Relaxed surfaces of Ba4CdSb3O12 (Im-3m)

Miller indices refer to the conventional cell with roughly a = 8.3 Å. A slab's termination, or an adsorbate's site, needn't be the most stable one. Unless it was free, the lattice is the bulk crystal's, which may come from another functional.

A (210) slab (24 Ba, 6 Cd, 72 O and 18 Sb atoms), relaxed in PBEsol:
120
Lattice="8.3473 0 0 0 18.665 0 0 0 26.999" pbc="T T F"
O 4.095 5.652 8.188
Ba 2.098 10.425 8.241
O 4.128 14.965 8.217
Ba 6.085 1.091 8.26
O 2.185 7.838 8.597
O 6.115 16.99 8.589
Sb 0.106 16.963 8.832
O 4.47 2.803 8.851
Cd 8.32 7.572 8.907
O 8.115 2.759 9.017
Sb 4.142 7.39 8.961
O 6.148 7.398 9.034
O 3.984 12.103 9.045
O 0.243 12.221 9.015
Sb 4.203 16.658 9.058
O 2.175 16.663 9.226
Ba 2.345 4.149 9.298
Ba 6.174 13.831 9.493
Ba 6.138 4.61 9.713
O 4.202 18.462 9.746
O 4.105 9.358 9.785
Ba 2.137 13.967 9.843
O 0.143 9.491 9.93
O 8.306 18.577 10.01
O 8.134 15.67 10.252
Cd 4.124 1.818 10.725
Sb 8.333 1.893 10.744
O 0.15 6.35 10.725
Sb 4.225 11.189 10.719
O 6.279 11.347 10.705
Sb 8.33 11.271 10.7
O 1.906 1.939 10.875
O 4.006 6.737 10.857
O 2.126 11.133 10.892
O 4.498 15.858 10.864
O 6.408 1.666 10.954
O 4.152 3.957 11.582
Ba 6.244 8.439 11.61
Ba 2.063 8.439 11.656
O 4.201 13.086 11.671
Ba 6.272 17.732 11.707
Ba 2.124 17.819 11.718
O 8.232 3.69 11.776
O 0.06 12.881 11.774
O 6.244 5.701 12.406
O 4.346 10.294 12.437
O 2.269 15.033 12.41
Sb 0 5.583 12.492
Cd 8.339 14.953 12.469
Sb 4.143 5.616 12.568
O 8.164 10.25 12.557
Sb 4.195 14.912 12.637
O 4.056 0.781 12.714
O 0.117 0.981 12.671
O 2.07 5.575 12.711
O 6.124 14.867 12.819
O 8.329 7.496 13.376
O 0.011 16.966 13.438
Ba 2.064 2.821 13.497
Ba 6.238 2.779 13.502
Ba 2.104 12.116 13.507
Ba 6.278 12.148 13.492
O 4.184 7.299 13.561
O 4.155 16.769 13.623
O 1.95 9.398 14.18
O 6.244 0.024 14.288
O 4.29 4.619 14.328
O 8.23 4.819 14.285
Sb 0.021 9.352 14.362
O 3.99 14.014 14.442
Sb 8.316 18.649 14.431
Sb 4.173 0.016 14.507
Cd 4.165 9.312 14.53
O 6.442 9.232 14.589
O 0.172 13.971 14.562
O 2.07 18.563 14.593
O 4.058 1.909 15.223
O 4.234 11.383 15.225
Ba 6.297 6.446 15.281
Ba 2.098 6.532 15.292
O 0.027 11.178 15.328
Ba 6.237 15.826 15.343
O 8.326 1.643 15.417
Ba 2.07 15.825 15.389
O 2.234 3.933 16.045
O 6.08 3.661 16.124
O 0.325 8.407 16.135
O 6.3 13.132 16.107
O 8.18 17.528 16.142
Sb 4.16 3.706 16.255
Cd 8.298 3.782 16.274
O 2.105 12.917 16.294
Sb 4.156 12.994 16.299
Sb 0.051 13.075 16.28
O 4.323 17.915 16.274
O 3.96 8.595 16.747
O 4.132 5.687 16.989
O 4.317 14.774 17.069
Ba 6.31 10.297 17.156
O 8.279 14.906 17.214
Ba 1.965 0.99 17.286
O 0.029 5.803 17.253
Ba 2 10.433 17.506
Ba 6.518 1.45 17.701
O 6.348 7.602 17.773
Sb 0.029 7.606 17.941
O 3.941 2.84 17.982
O 4.416 12.043 17.984
O 8.158 12.162 17.954
O 1.975 16.866 17.965
Sb 8.315 16.875 18.038
O 0.297 2.796 18.148
Cd 4.146 16.692 18.092
Sb 4.28 7.301 18.167
O 1.941 7.275 18.41
O 6.358 16.426 18.402
Ba 1.911 4.509 18.739
O 8.302 9.3 18.782
Ba 6.271 13.84 18.758
O 8.269 18.612 18.811

A (210) slab (24 Ba, 6 Cd, 72 O and 18 Sb atoms), relaxed in PBEsol with the first 52 atoms held:
120
Lattice="8.3473 0 0 0 18.665 0 0 0 26.8809" pbc="T T F"
O 4.174 2.859 11.515
O 0 2.8 11.633
Cd 0 7.466 11.633
O 2.219 7.466 11.633
Sb 4.174 7.466 11.633
O 6.128 7.466 11.633
O 0 12.132 11.633
Sb 0 16.799 11.633
O 2.087 16.799 11.633
Sb 4.174 16.799 11.633
O 6.26 16.799 11.633
O 4.174 12.073 11.751
O 4.174 18.547 12.507
O 0 0 12.566
Ba 2.087 4.666 12.566
Ba 6.26 4.666 12.566
O 4.174 9.333 12.566
O 0 9.451 12.625
Ba 2.087 13.999 12.566
Ba 6.26 13.999 12.566
O 0 15.924 13.381
Sb 0 1.867 13.5
O 1.955 1.867 13.5
Cd 4.174 1.867 13.5
O 6.393 1.867 13.5
O 4.174 6.533 13.5
Sb 0 11.199 13.5
O 2.087 11.199 13.5
Sb 4.174 11.199 13.5
O 6.26 11.199 13.5
O 4.174 15.865 13.5
O 0 6.474 13.618
O 0 3.733 14.433
Ba 2.087 8.399 14.433
Ba 6.26 8.399 14.433
O 0 12.947 14.374
O 4.174 13.066 14.433
Ba 2.087 17.732 14.433
Ba 6.26 17.732 14.433
O 4.174 3.851 14.492
O 4.174 10.325 15.248
O 0 0.933 15.366
Sb 0 5.6 15.366
O 2.087 5.6 15.366
Sb 4.174 5.6 15.366
O 6.26 5.6 15.366
O 0 10.266 15.366
Cd 0 14.932 15.366
O 2.219 14.932 15.366
Sb 4.174 14.932 15.366
O 6.128 14.932 15.366
O 4.174 0.874 15.484
Cd 0 0.202 7.903
Sb 0 9.513 7.928
Sb 4.174 0.139 7.951
O 2.095 9.188 7.986
O 6.252 9.188 7.986
Sb 4.174 9.362 7.987
O 2.08 18.4 8.011
O 6.268 18.4 8.011
O 0 4.948 8.204
O 0 14.333 8.203
O 4.174 4.912 8.259
Ba 2.046 6.415 8.895
Ba 6.302 6.415 8.895
O 4.174 1.842 8.997
O 4.174 10.978 9.035
O 0 11.21 9.046
Ba 1.966 15.894 8.965
Ba 6.381 15.894 8.965
O 0 1.963 9.149
O 0 8.387 9.553
Sb 0 3.795 9.729
Cd 4.174 12.996 9.748
Sb 0 13.12 9.699
O 4.174 17.681 9.737
Sb 4.174 3.761 9.763
O 4.174 8.248 9.755
O 0 17.561 9.877
O 2.108 3.778 9.967
O 6.24 3.778 9.967
O 1.959 13.178 9.958
O 6.388 13.178 9.958
Ba 2.062 1.046 10.661
Ba 6.285 1.046 10.661
Ba 2.066 10.299 10.669
Ba 6.282 10.299 10.669
O 4.174 15.092 10.667
O 0 5.389 10.897
O 4.174 5.588 10.91
O 0 14.953 10.864
O 4.174 16.882 16.047
O 0 7.428 16.278
O 4.174 7.412 16.26
Ba 2.226 2.71 16.477
Ba 6.121 2.71 16.477
Ba 2.133 12.294 16.724
Ba 6.214 12.294 16.724
O 0 16.962 16.721
O 2.042 18.603 17.112
O 6.306 18.603 17.112
Sb 0 0.17 17.162
O 0 4.887 17.182
O 4.174 4.88 17.205
Sb 0 9.457 17.171
O 4.174 14.263 17.206
Sb 4.174 0.012 17.303
Cd 4.174 9.48 17.316
O 0 14.283 17.439
O 1.845 8.903 17.461
O 6.502 8.903 17.461
Ba 2.091 6.432 17.869
Ba 6.257 6.432 17.869
O 4.174 11.409 17.927
Ba 2.126 15.868 17.943
Ba 6.221 15.868 17.943
O 0 1.831 18.023
O 4.174 1.804 17.979
O 0 11.137 18.004
O 4.174 17.406 18.725

A (100) slab (12 Ba, 3 Cd, 36 O and 9 Sb atoms), relaxed in PBEsol with the first 20 atoms held:
60
Lattice="8.3473 0 0 0 8.3473 0 0 0 26.3662" pbc="T T F"
O 4.174 4.174 12.074
O 4.174 0 12.206
Ba 2.087 2.087 12.206
Ba 6.26 2.087 12.206
O 0 4.174 12.206
Ba 2.087 6.26 12.206
Ba 6.26 6.26 12.206
O 0 0 12.338
Sb 0 0 14.293
O 2.087 0 14.293
Sb 4.174 0 14.293
O 6.26 0 14.293
O 4.174 1.955 14.293
O 0 2.087 14.293
Sb 0 4.174 14.293
O 1.955 4.174 14.293
Cd 4.174 4.174 14.293
O 6.393 4.174 14.293
O 0 6.26 14.293
O 4.174 6.393 14.293
O 0 0 7.877
O 4.174 0 8.117
O 0 4.174 8.117
O 4.174 4.174 8.131
Ba 1.986 1.986 8.241
Ba 6.362 1.986 8.241
Ba 1.986 6.362 8.241
Ba 6.362 6.362 8.241
Cd 0 0 10.112
O 2.217 0 10.142
Sb 4.174 0 10.109
O 6.131 0 10.142
O 4.174 2.083 10.105
O 0 2.217 10.142
Sb 0 4.174 10.109
O 2.083 4.174 10.105
Sb 4.174 4.174 10.093
O 6.265 4.174 10.105
O 0 6.131 10.142
O 4.174 6.265 10.105
O 0 0 16.207
O 4.174 0 16.281
O 0 4.174 16.281
Ba 2.092 2.092 16.517
Ba 6.256 2.092 16.517
Ba 2.092 6.256 16.517
Ba 6.256 6.256 16.517
O 4.174 4.174 16.624
O 2.223 0 18.296
Sb 4.174 0 18.315
O 6.125 0 18.296
O 4.174 1.968 18.35
O 0 2.223 18.296
Sb 0 4.174 18.315
O 1.968 4.174 18.35
O 6.38 4.174 18.35
O 0 6.125 18.296
O 4.174 6.38 18.35
Cd 0 0 18.56
Sb 4.174 4.174 18.601

A (321) slab (20 Ba, 5 Cd, 60 O and 15 Sb atoms), relaxed in PBEsol with the first 34 atoms held:
100
Lattice="7.2289 0 0 -2.4096 18.0321 0 0 0 26.9545" pbc="T T F"
O 5.948 4.206 11.698
O 3.538 8.592 11.839
O 1.205 13.202 11.804
O -1.205 17.71 11.804
O 1.281 2.494 12.291
Sb 2.41 7.084 12.362
Ba 6.024 7.084 12.362
O 3.538 11.674 12.432
Ba 1.205 16.1 12.362
Sb 4.819 16.1 12.362
O 3.614 0.966 12.92
O 1.281 5.576 12.884
O 3.614 14.49 12.92
O -1.129 9.962 13.025
Cd 0 3.864 13.477
Ba 3.614 3.864 13.477
O 1.205 8.372 13.477
Ba -1.205 12.88 13.477
Sb 2.41 12.88 13.477
O 3.614 17.388 13.477
O -1.281 15.798 13.929
O 3.614 6.762 14.035
O 1.205 11.27 14.035
O 5.948 2.152 14.07
O 1.281 14.087 14.522
Ba 1.205 0.644 14.593
Sb 4.819 0.644 14.593
Sb 0 9.66 14.593
Ba 3.614 9.66 14.593
O 5.948 5.234 14.663
O 1.281 17.168 15.115
O 6.024 8.05 15.15
O 3.614 12.558 15.15
O 1.281 3.522 15.256
Sb -0.136 1.863 8.058
O 1.188 6.368 8.159
O 6.309 0.1 8.297
Ba -0.968 11.012 8.256
O 1.009 9.194 8.546
O 3.65 4.959 8.744
O -1.352 13.992 8.724
Ba 3.432 7.803 8.993
Sb 0.097 7.579 9.1
O 1.139 12.363 9.111
Cd 2.405 16.84 9.103
O 6.04 3.056 9.203
Ba -1.179 16.607 9.211
O 3.865 10.702 9.411
O 1.156 1.591 9.575
O 5.828 8.681 9.635
O 1.129 15.241 9.72
O 6.16 6.018 9.769
Ba 3.606 13.206 10.01
Ba 1.341 4.525 10.069
Sb 4.852 4.504 10.106
Sb 0.012 13.595 10.08
O 3.473 0.031 10.268
O 3.627 2.918 10.848
O 1.16 7.498 10.812
O -1.059 12.072 10.751
O 3.785 16.421 10.754
Ba 1.464 10.436 11.018
Sb 2.426 1.327 11.231
Cd 4.922 10.261 11.204
O 3.608 5.834 11.324
Ba 6.015 1.35 11.378
O -1.107 14.9 11.357
O -1.305 10.897 15.511
Ba 3.67 15.332 15.627
O 3.616 1.875 15.678
Ba 1.143 6.383 15.679
Sb 4.796 6.437 15.714
Cd 0.001 15.444 15.907
O 6.124 0.219 16.123
O -1.267 13.637 16.11
O 3.574 4.851 16.158
O 1.048 9.387 16.192
O 3.549 7.616 16.658
Ba 1.195 12.306 16.747
Sb 2.399 3.258 16.836
Sb 4.949 12.142 16.874
Ba 6.106 3.474 17.083
O 3.531 10.79 17.117
O -1.052 16.984 17.186
O 1.242 1.601 17.284
O 5.816 6.186 17.358
O 1.429 14.966 17.627
Sb 7.181 0.1 17.79
O 1.288 4.553 17.781
O 3.71 13.476 17.817
Ba 3.709 0.262 17.895
Ba -0.825 8.801 17.942
Cd 2.594 9.191 17.96
O 3.675 2.94 18.234
O -1.016 11.503 18.164
O 3.612 16.517 18.276
O 6.096 1.227 18.824
Ba 3.076 5.9 18.786
O 1.41 7.814 18.82
Sb 2.823 14.823 18.948

A (411) slab (24 Ba, 6 Cd, 72 O and 18 Sb atoms), relaxed in PBEsol with the first 44 atoms held:
120
Lattice="11.8048 0 0 -5.9024 12.5209 0 0 0 27.6359" pbc="T T F"
O 1.569 2.694 11.835
O 10.236 2.694 11.835
O 4.427 2.782 11.866
O 7.378 2.782 11.866
O 5.902 10.478 12.233
Cd 0 4.174 12.358
Sb 5.902 4.174 12.358
Ba -2.951 10.434 12.358
Ba 2.951 10.434 12.358
O 0 10.39 12.482
O 4.427 5.565 12.85
O 7.378 5.565 12.85
O -1.569 5.653 12.881
O 1.569 5.653 12.881
Ba 0 0.696 13.342
O 2.951 0.696 13.342
Ba 5.902 0.696 13.342
O 8.854 0.696 13.342
Sb -2.951 6.956 13.342
Sb 2.951 6.956 13.342
O -1.476 8.347 13.834
O 1.476 8.347 13.834
O 4.333 8.259 13.802
O 7.471 8.259 13.802
O 5.902 3.522 14.201
Ba 2.951 3.478 14.325
Ba 8.854 3.478 14.325
Sb 0 9.738 14.325
Cd 5.902 9.738 14.325
O 0 3.434 14.45
O -1.476 11.13 14.817
O 1.476 11.13 14.817
O -4.333 11.218 14.848
O 4.333 11.218 14.848
Sb 2.951 0 15.309
Sb 8.854 0 15.309
O -2.951 6.26 15.309
Ba 0 6.26 15.309
O 2.951 6.26 15.309
Ba 5.902 6.26 15.309
O 4.333 1.303 15.77
O 7.471 1.303 15.77
O 1.476 1.391 15.801
O 10.329 1.391 15.801
O 4.809 4.095 8.093
O -1.443 4.064 8.259
Cd 5.882 5.768 8.302
Sb -0.248 5.573 8.356
O -0.011 12.252 8.484
Ba -2.817 11.943 8.633
Ba 2.568 11.951 8.627
O 6.061 11.998 8.677
O 7.517 6.926 9.028
O 1.717 7.038 9.057
O 4.523 7.236 9.189
Ba 5.776 2.139 9.345
O -1.558 6.903 9.253
O 2.901 1.907 9.502
O 8.754 1.901 9.532
Ba -0.129 2.09 9.498
Sb -3.014 8.239 9.573
Sb 3.017 8.329 9.585
O -1.762 9.688 9.603
O 1.716 9.744 9.848
O 4.316 9.925 9.93
Ba 3.093 4.744 10
O -4.423 9.673 9.97
O 0.303 4.939 10.165
Ba 8.828 4.662 10.274
Cd -0.048 11.096 10.289
Sb 5.9 11.136 10.372
O 5.974 4.846 10.575
O 10.384 0.031 10.978
O -4.397 12.422 11.047
O 4.278 0.026 11.057
O 1.622 12.482 11.121
Ba 0.103 7.548 11.315
Sb 2.92 1.385 11.388
Sb 8.836 1.366 11.4
Ba 5.904 7.651 11.429
O -2.957 7.744 11.472
O 2.988 7.775 11.505
O 0 9.033 16.099
Sb -0.007 2.767 16.27
Cd 5.87 2.761 16.314
Ba 2.986 8.893 16.304
Ba -2.873 9.114 16.409
O 5.8 9.077 16.588
O -1.493 4.114 16.689
O 1.394 4.21 16.652
O 4.25 4.257 16.659
O 7.449 4.356 16.662
O -2.979 11.884 17.108
O 3.141 11.937 17.245
Sb 8.849 5.568 17.322
Ba 6.103 11.801 17.259
Sb 2.918 5.518 17.352
O -1.424 6.725 17.643
O 1.416 6.775 17.656
O 4.36 6.821 17.695
O 7.406 6.95 17.675
Ba -0.386 12.025 17.751
O 0.045 2.199 18.118
Ba 8.62 2.17 18.225
Ba 3.027 1.994 18.287
Cd 0.036 8.345 18.262
O 5.868 2.241 18.418
Sb 6.064 8.395 18.416
O -4.313 9.89 18.635
O 1.551 9.957 18.601
O -1.458 9.782 18.678
Ba 5.826 4.715 18.937
O 8.844 4.669 19.043
Ba -0.013 4.791 18.959
Sb 2.955 11.131 19.034
O 2.813 4.587 19.057
O 4.626 10.273 19.095
O -2.471 12.286 19.665
O 8.417 0.139 19.98
Sb -2.82 10.426 19.958
